Relaxed structures from a DFT study of the aqueous equilibrium [Cu(C2H4NO2)(H2O)4]⁺ ⇌ [Cu(C2H4NO2)(OH)(H2O)2] + H2O + H⁺; ligand, in any protonation state: glycinate

They can include metastable forms and fragments. Learned potentials proposed many of the starting structures.

A dissolved species (2 C, 1 Cu, 10 H, 1 N and 5 O atoms, charge +1, doublet), relaxed in B3LYP-D4 in a continuum of water:
19
pbc="F F F"
Cu 0 -0.514 -0.314
N 0.071 1.483 -0.478
C 1.26 1.983 0.241
C 1.779 0.946 1.233
O 1.325 -0.256 1.094
O 2.614 1.266 2.087
H 0.071 1.79 -1.454
H -0.79 1.842 -0.056
H 1.054 2.927 0.763
H 2.069 2.167 -0.482
O 0.383 -2.511 -0.311
O -1.862 -0.626 1.012
O -1.078 -0.785 -2.02
H -0.385 -3.088 -0.461
H 0.78 -2.815 0.523
H -2.367 -1.45 0.928
H -1.627 -0.577 1.953
H -1.514 -1.652 -2.086
H -1.781 -0.131 -2.173

A dissolved species (2 C, 1 Cu, 8 H, 1 N and 4 O atoms, charge +1, doublet), relaxed in B3LYP-D4 in a continuum of water:
16
pbc="F F F"
Cu 0.47 0.413 -0.419
N 0.003 -0.805 1.086
C -1.468 -0.9 1.19
C -2.14 -0.413 -0.09
O -1.382 0.23 -0.923
O -3.342 -0.604 -0.279
H 0.422 -0.486 1.965
H 0.418 -1.718 0.876
H -1.792 -1.926 1.412
H -1.818 -0.251 2.006
O 2.382 0.644 0.126
O 0.758 1.693 -1.929
H 2.809 -0.115 0.56
H 2.998 0.935 -0.569
H 1.611 1.652 -2.396
H 0.071 1.65 -2.615

A dissolved species (2 C, 1 Cu, 12 H, 1 N and 6 O atoms, charge +1, doublet), relaxed in B3LYP-D4 in a continuum of water:
22
pbc="F F F"
Cu -0.023 -0.063 -0.444
N -0.702 -0.036 1.445
C 0.42 0.291 2.344
C 1.544 1 1.59
O 1.499 0.936 0.303
O 2.448 1.565 2.219
H -1.137 -0.926 1.7
H -1.433 0.678 1.496
H 0.099 0.908 3.196
H 0.844 -0.641 2.747
O -1.65 -1.1 -1.173
O 0.99 -2.216 -0.059
O 0.834 -0.053 -2.298
O -1.327 1.892 -1.003
H -0.928 2.67 -0.582
H -2.296 -0.519 -1.607
H 1.429 -2.555 -0.854
H 0.215 0.142 -3.021
H -1.298 2.09 -1.952
H 0.342 -2.901 0.169
H -1.414 -1.768 -1.838
H 1.543 0.607 -2.378

A dissolved species (2 C, 1 Cu, 10 H, 1 N and 5 O atoms, charge +1, doublet), relaxed in B3LYP-D4 in a continuum of water:
19
pbc="F F F"
Cu -0.063 0.191 -0.662
N -0.857 0.35 1.167
C 0.234 0.622 2.123
C 1.436 1.243 1.414
O 1.45 1.147 0.126
O 2.342 1.769 2.071
H -1.378 -0.493 1.423
H -1.531 1.121 1.151
H -0.094 1.274 2.945
H 0.574 -0.329 2.56
O -1.782 -0.392 -1.605
O 0.68 -1.953 -0.395
O 0.795 0.331 -2.494
H -1.844 -1.358 -1.694
H 0.925 -2.393 -1.224
H 0.178 0.543 -3.215
H 0.038 -2.55 0.022
H -2.607 -0.12 -1.168
H 1.502 0.996 -2.544

A dissolved species (2 C, 1 Cu, 10 H, 1 N and 5 O atoms, charge +1, doublet), relaxed in B3LYP-D4 in a continuum of water:
19
pbc="F F F"
Cu 0.263 -0.626 -0.109
N 0.842 1.127 0.664
C 0.282 2.207 -0.172
C -0.019 1.703 -1.581
O -0.053 0.42 -1.731
O -0.245 2.504 -2.494
H 1.866 1.152 0.656
H 0.552 1.222 1.641
H 0.95 3.078 -0.219
H -0.674 2.537 0.262
O 0.107 -2.347 -1.171
O 0.824 -1.782 1.476
O -1.87 -0.558 0.716
H -2.185 -1.41 1.059
H -0.395 -2.246 -1.998
H 1.651 -2.274 1.339
H 0.938 -1.311 2.319
H -2.521 -0.311 0.04
H -0.312 -3.084 -0.696

A dissolved species with 12 outer waters (2 C, 1 Cu, 36 H, 1 N and 18 O atoms, charge +1, doublet), relaxed in B3LYP-D4 in a continuum of water:
58
pbc="F F F"
Cu 0.184 -0.043 0.268
N -0.676 -0.223 2.082
C 0.341 0.005 3.121
C 1.505 0.816 2.568
O 1.552 0.94 1.29
O 2.363 1.302 3.324
H -1.111 -1.14 2.193
H -1.43 0.477 2.125
H -0.073 0.512 4.005
H 0.75 -0.961 3.453
O -1.267 -1.06 -0.721
O 1.244 -2.217 0.467
O 1.276 0.206 -1.443
O -0.968 2.146 -0.334
H -0.233 2.75 -0.083
H -1.982 -0.475 -1.099
H 2.215 -2.031 0.545
H 0.846 0.859 -2.053
H -0.906 2.092 -1.311
H 1.135 -2.624 -0.406
H -0.857 -1.525 -1.492
H 2.187 0.534 -1.234
O -2.93 1.737 1.59
H -2.336 1.922 0.829
H -3.516 1.012 1.289
O -0.29 1.756 -3.006
H -0.019 2.428 -3.649
H -0.835 1.09 -3.5
O -4.495 -0.447 0.676
H -5.427 -0.608 0.887
H -4.019 -1.295 0.85
O 4.367 2.263 1.596
H 3.673 1.972 2.236
H 4.249 3.222 1.522
O 0.164 -1.947 -2.84
H 0.873 -1.358 -2.507
H 0.56 -2.825 -2.949
O -1.795 -0.268 -4.036
H -2.464 -0.219 -3.326
H -1.177 -0.97 -3.745
O 3.815 0.879 -0.71
H 4.51 1.07 -1.358
H 4.004 1.456 0.076
O 3.851 -1.527 0.668
H 3.921 -0.713 0.115
H 4.489 -2.15 0.291
O -2.812 -2.648 0.904
H -3.186 -3.391 0.407
H -2.22 -2.18 0.266
O 1.368 3.526 0.358
H 1.896 3.678 -0.44
H 1.652 2.644 0.683
O -3.339 0.344 -1.671
H -3.917 0.097 -0.908
H -3.186 1.297 -1.577
O -0.433 -3.634 2.222
H 0.212 -3.163 1.651
H -1.301 -3.391 1.842

A dissolved species with 12 outer waters (2 C, 1 Cu, 34 H, 1 N and 17 O atoms, charge +1, doublet), relaxed in B3LYP-D4 in a continuum of water:
55
pbc="F F F"
Cu -0.199 -0.364 0.135
N -0.906 -1.155 1.834
C 0.179 -1.262 2.82
C 1.287 -0.264 2.508
O 1.313 0.188 1.304
O 2.12 0.05 3.374
H -1.332 -2.066 1.643
H -1.643 -0.522 2.184
H -0.178 -1.114 3.85
H 0.634 -2.264 2.764
O -2.072 -0.142 -0.612
O 0.467 -2.387 -0.716
O 0.692 0.532 -1.408
H -2.415 -0.897 -1.151
H 1.455 -2.42 -0.646
H 0.236 0.394 -2.284
H 0.247 -2.463 -1.671
H -2.139 0.7 -1.119
H 0.774 1.516 -1.307
O 3.169 -2.351 -0.402
H 3.446 -1.407 -0.316
H 3.687 -2.703 -1.141
O -2.683 0.865 2.989
H -2.301 1.585 2.426
H -3.618 0.823 2.74
O -1.617 -3.766 0.348
H -0.742 -3.449 0.014
H -1.55 -4.731 0.398
O 0.719 3.202 -1.166
H 0.927 3.431 -0.223
H 1.333 3.712 -1.716
O -1.947 2.474 -1.379
H -2.55 3.077 -1.838
H -1.044 2.843 -1.498
O -1.594 2.812 1.439
H -0.636 3.016 1.505
H -1.77 2.693 0.483
O -0.435 0.113 -3.8
H -1.333 0.476 -3.846
H -0.554 -0.866 -3.736
O 3.342 2.357 2.457
H 2.968 1.52 2.832
H 3.824 2.056 1.669
O 1.114 3.608 1.485
H 1.923 3.156 1.848
H 1.183 4.532 1.77
O 3.712 0.349 0.035
H 3.587 0.842 -0.79
H 2.838 0.404 0.493
O -0.64 -2.54 -3.266
H -1.533 -2.636 -2.85
H -0.55 -3.273 -3.893
O -2.855 -2.493 -1.714
H -2.566 -3.063 -0.956
H -3.776 -2.726 -1.904

A dissolved species (2 C, 1 Cu, 7 H, 1 N and 4 O atoms, doublet), relaxed in B3LYP-D4 in a continuum of water:
15
pbc="F F F"
Cu -0.222 0.306 0.891
N 0.957 -0.904 -0.22
C 0.754 -0.597 -1.648
C -0.543 0.179 -1.87
O -1.101 0.675 -0.82
O -0.981 0.327 -3.019
H 0.677 -1.865 -0.005
H 1.94 -0.819 0.048
H 0.751 -1.506 -2.267
H 1.575 0.045 -2.001
O 0.532 -0.005 2.587
O -1.516 1.649 1.757
H 1.248 -0.655 2.534
H -2.391 1.696 1.335
H -1.681 1.474 2.698

A dissolved species (2 C, 1 Cu, 7 H, 1 N and 4 O atoms, doublet), relaxed in B3LYP-D4 in a continuum of water:
15
pbc="F F F"
Cu -0.475 -0.125 -0.879
N 0.419 0.812 0.656
C 0.943 -0.193 1.601
C 0.258 -1.544 1.408
O -0.418 -1.695 0.321
O 0.398 -2.432 2.26
H -0.289 1.398 1.108
H 1.158 1.445 0.342
H 0.836 0.13 2.647
H 2.015 -0.348 1.406
O -0.384 1.565 -2.057
O -1.348 -0.99 -2.303
H -0.615 2.407 -1.629
H -0.984 1.482 -2.818
H -1.513 -1.913 -2.063

A dissolved species (2 C, 1 Cu, 7 H, 1 N and 4 O atoms, doublet), relaxed in B3LYP-D4 in a continuum of water:
15
pbc="F F F"
Cu 0.373 -0.895 -0.082
N 0.751 1.024 0.431
C -0.474 1.822 0.24
C -1.712 0.929 0.189
O -1.502 -0.332 0.028
O -2.839 1.437 0.269
H 1.539 1.411 -0.092
H 1.032 1.011 1.416
H -0.417 2.346 -0.726
H -0.597 2.581 1.026
O -0.296 -2.801 -0.46
O 2.139 -1.532 -0.227
H -1.125 -2.846 -0.967
H 0.348 -3.339 -0.951
H 2.779 -0.818 -0.094

A dissolved species (2 C, 1 Cu, 9 H, 1 N and 5 O atoms, doublet), relaxed in B3LYP-D4 in a continuum of water:
18
pbc="F F F"
Cu -0.177 -0.25 -0.804
N 0.514 -1.207 0.853
C 0.064 -0.46 2.04
C -1.17 0.387 1.729
O -1.438 0.574 0.485
O -1.827 0.875 2.662
H 1.532 -1.302 0.834
H 0.129 -2.155 0.849
H 0.858 0.238 2.348
H -0.147 -1.122 2.892
O -1.253 0.688 -2.326
O 0.808 -1.182 -2.135
O 1.309 1.626 -0.527
H 0.825 2.462 -0.612
H -1.208 0.197 -3.163
H 1.44 -1.791 -1.728
H 1.94 1.636 -1.264
H -2.2 0.786 -2.13

A dissolved species (2 C, 1 Cu, 11 H, 1 N and 6 O atoms, doublet), relaxed in B3LYP-D4 in a continuum of water:
21
pbc="F F F"
Cu -0.634 0.935 0.281
N 1.175 0.681 -0.638
C 1.432 -0.609 -1.304
C 1.645 -1.791 -0.351
O 1.786 -2.912 -0.89
O 1.701 -1.576 0.899
H 1.242 1.428 -1.335
H 1.917 0.871 0.042
H 0.592 -0.844 -1.973
H 2.338 -0.542 -1.93
O -1.476 1.83 -1.166
O -1.643 -1.178 -0.073
O 0.194 0.215 1.986
O -2.246 1.555 1.469
H -1.986 1.956 2.315
H -0.947 1.778 -1.975
H 0.821 -0.506 1.65
H -1.527 -1.436 -1.001
H -1.188 -1.873 0.428
H -0.447 -0.225 2.566
H -2.749 2.243 1.002

A dissolved species (2 C, 1 Cu, 7 H, 1 N and 4 O atoms, doublet), relaxed in B3LYP-D4 in a continuum of water:
15
pbc="F F F"
Cu -0.667 0.603 -0.162
N 1.337 0.366 -0.353
C 1.72 -0.968 0.139
C 0.625 -1.566 1.02
O -0.523 -0.98 0.985
O 0.86 -2.579 1.692
H 1.63 0.516 -1.321
H 1.772 1.107 0.204
H 2.669 -0.947 0.695
H 1.85 -1.649 -0.716
O -0.721 2.112 -1.294
O -2.656 0.673 0.313
H -1.624 2.453 -1.369
H -3.033 -0.195 0.534
H -3.238 1.051 -0.368

A dissolved species with 12 outer waters (2 C, 1 Cu, 33 H, 1 N and 17 O atoms, doublet), relaxed in B3LYP-D4 in a continuum of water:
54
pbc="F F F"
Cu -0.095 0.079 -0.207
N 0.673 -1.11 1.25
C 0.309 -0.584 2.572
C -0.928 0.298 2.472
O -1.178 0.783 1.31
O -1.623 0.536 3.476
H 1.68 -1.285 1.174
H 0.208 -2.013 1.084
H 1.121 0.055 2.949
H 0.139 -1.383 3.309
O -1.572 0.894 -1.441
O 0.776 -0.765 -1.721
O 1.213 1.995 -0.229
H 0.671 2.812 -0.376
H -1.598 0.348 -2.259
H 1.136 -1.643 -1.484
H 1.774 1.872 -1.026
H -2.433 0.709 -0.989
O -3.852 0.06 -0.18
H -4.711 0.21 -0.601
H -3.981 0.286 0.778
O 3.505 -2.124 0.707
H 4.2 -2.591 1.193
H 3.917 -1.278 0.38
O -4.216 0.675 2.478
H -4.553 1.582 2.537
H -3.318 0.715 2.886
O -2.442 3.172 0.949
H -2.068 2.273 1.114
H -3.239 3.013 0.422
O 4.447 0.26 -0.127
H 3.927 0.475 -0.937
H 4.048 0.83 0.571
O 1.788 -3.351 -0.995
H 2.24 -3.899 -1.652
H 2.495 -2.996 -0.399
O 3.047 1.762 1.761
H 2.329 1.944 1.103
H 3.422 2.63 1.974
O 2.735 0.858 -2.217
H 1.991 0.172 -2.128
H 2.873 1.012 -3.163
O -0.369 4.194 -0.503
H -1.177 3.875 -0.025
H -0.649 4.309 -1.423
O -0.698 -3.64 0.301
H 0.116 -3.641 -0.244
H -1.375 -3.164 -0.234
O -2.679 -2.338 -1.175
H -2.256 -1.991 -1.989
H -3.086 -1.549 -0.756
O -1.256 -1.116 -3.271
H -0.369 -1.052 -2.78
H -1.063 -1.176 -4.218

A dissolved species with 12 outer waters (2 C, 1 Cu, 35 H, 1 N and 18 O atoms, doublet), relaxed in B3LYP-D4 in a continuum of water:
57
pbc="F F F"
Cu 0.874 -0.452 0.071
N 1.826 -0.88 1.799
C 0.833 -0.843 2.882
C -0.326 0.077 2.522
O -0.359 0.517 1.321
O -1.202 0.333 3.374
H 2.537 -0.153 1.952
H 2.276 -1.796 1.738
H 1.267 -0.516 3.839
H 0.412 -1.848 3.034
O -0.2 0.331 -1.468
O 2.244 -1.1 -1.145
O 2.818 2.849 -0.089
H 1.907 2.957 -0.451
H 0.075 -0.084 -2.321
H 2.662 -1.899 -0.794
H 3.24 2.159 -0.658
H -1.174 0.14 -1.327
O -0.39 -2.419 0.346
H -0.953 -2.664 -0.427
H 0.314 -3.094 0.429
O -2.498 2.801 3.459
H -3.442 2.642 3.61
H -2.087 1.905 3.457
O 1.926 -3.891 0.915
H 1.851 -4.698 1.449
H 2.46 -4.156 0.15
O -3.441 -0.397 1.664
H -2.772 -0.054 2.291
H -4.235 0.131 1.837
O -0.683 -3.07 -4.04
H -1.154 -2.826 -4.85
H -0.017 -2.352 -3.9
O -1.748 2.822 0.777
H -1.309 1.95 0.922
H -2.104 3.036 1.668
O 1.052 -1.066 -3.436
H 1.602 -0.62 -4.097
H 1.627 -1.182 -2.609
O 0.269 3.082 -1.187
H -0.376 3.269 -0.475
H 0.11 2.133 -1.383
O -2.168 -2.794 -1.725
H -1.69 -2.864 -2.586
H -2.475 -1.867 -1.666
O -3.532 2.51 -1.258
H -2.9 2.697 -0.516
H -3.152 2.956 -2.03
O -2.785 -0.127 -1.027
H -2.963 -0.237 -0.061
H -3.147 0.766 -1.24
O 4.006 0.828 -1.526
H 3.356 0.071 -1.396
H 4.037 0.974 -2.483
O 2.975 1.756 2.399
H 2.909 2.182 1.505
H 3.815 2.072 2.763
